Relaxed structures: GeRhF6

In GeRhF6, every Ge atom was replaced by Ca, Ni or Zn. Each began in the structure of GeRhF6, and the atoms and the lattice relaxed within its symmetry.

GeRhF6 (R-3), spin-polarized, unstable to distortion according to a learned potential, relaxed in PBEsol (Quantum ESPRESSO):
{"group": "R-3", "cell": {"a": 5.05, "c": 13.601}, "sites": [["F", "18f", 0.02, 0.3062, 0.5772], ["Ge", "3b", 0, 0, 0.5], ["Rh", "3a", 0, 0, 0]]}

NiRhF6 (R-3), spin-polarized, relaxed in PBEsol (Quantum ESPRESSO):
{"group": "R-3", "cell": {"a": 4.921, "c": 13.408}, "sites": [["F", "18f", 0.0024, 0.3584, 0.7507], ["Ni", "3b", 0, 0, 0.5], ["Rh", "3a", 0, 0, 0]]}

ZnRhF6 (R-3), spin-polarized, relaxed in PBEsol (Quantum ESPRESSO):
{"group": "R-3", "cell": {"a": 5.005, "c": 13.609}, "sites": [["F", "18f", 0.011, 0.3641, 0.7484], ["Rh", "3a", 0, 0, 0], ["Zn", "3b", 0, 0, 0.5]]}

NiRhF6 (R-3), held on the lattice of GeRhF6, spin-polarized, relaxed in PBEsol (Quantum ESPRESSO):
{"group": "R-3", "cell": {"a": 5.051, "c": 13.601}, "sites": [["F", "18f", 0.0029, 0.3776, 0.7505], ["Ni", "3b", 0, 0, 0.5], ["Rh", "3a", 0, 0, 0]]}
